Relaxed crystal structures

SrAu2F8 (I422), relaxed in r2SCAN:
{"group": "I422", "cell": {"a": 5.732, "c": 11.075}, "sites": [["Sr", "2a", 0, 0, 0], ["Au", "4d", 0, 0.5, 0.25], ["F", "16k", 0.1639, 0.3245, 0.8727]]}

BaAu2F8 (I422), relaxed in r2SCAN:
{"group": "I422", "cell": {"a": 5.825, "c": 11.924}, "sites": [["Ba", "2a", 0, 0, 0], ["Au", "4d", 0, 0.5, 0.25], ["F", "16k", 0.1629, 0.3303, 0.8644]]}

Pd2ZrF8 (I422), no spin, relaxed in r2SCAN:
{"group": "I422", "cell": {"a": 5.392, "c": 10.258}, "sites": [["Zr", "2a", 0, 0, 0], ["Pd", "4d", 0, 0.5, 0.25], ["F", "16k", 0.1564, 0.2949, 0.8892]]}

Ag2ZrF8 (I422), relaxed in r2SCAN:
{"group": "I422", "cell": {"a": 5.538, "c": 10.373}, "sites": [["Zr", "2a", 0, 0, 0], ["Ag", "4d", 0, 0.5, 0.25], ["F", "16k", 0.162, 0.2753, 0.8869]]}

Ag2ZrF8 (C2/m), relaxed in r2SCAN:
{"group": "C2/m", "cell": {"a": 10.487, "b": 7.069, "c": 5.196, "beta": 94.1}, "sites": [["Zr", "2a", 0, 0, 0], ["Ag", "4f", 0.25, 0.25, 0.5], ["F", "8j", 0.1081, 0.2026, 0.1833], ["F", "4i", 0.1187, 0, 0.7135], ["F", "4i", 0.334, 0, 0.407]]}

CaCu2F8 (I422), relaxed in r2SCAN:
{"group": "I422", "cell": {"a": 5.329, "c": 10.211}, "sites": [["Ca", "2a", 0, 0, 0], ["Cu", "4d", 0, 0.5, 0.25], ["F", "16k", 0.1607, 0.327, 0.8698]]}

Na2WF8 (I422), no spin, relaxed in r2SCAN:
{"group": "I422", "cell": {"a": 6.215, "c": 9.622}, "sites": [["W", "2a", 0, 0, 0], ["Na", "4d", 0, 0.5, 0.25], ["F", "16k", 0.1057, 0.2402, 0.8908]]}

Pt2ZrF8 (I422), relaxed in r2SCAN:
{"group": "I422", "cell": {"a": 5.355, "c": 10.453}, "sites": [["Zr", "2a", 0, 0, 0], ["Pt", "4d", 0, 0.5, 0.25], ["F", "16k", 0.1522, 0.3038, 0.8933]]}
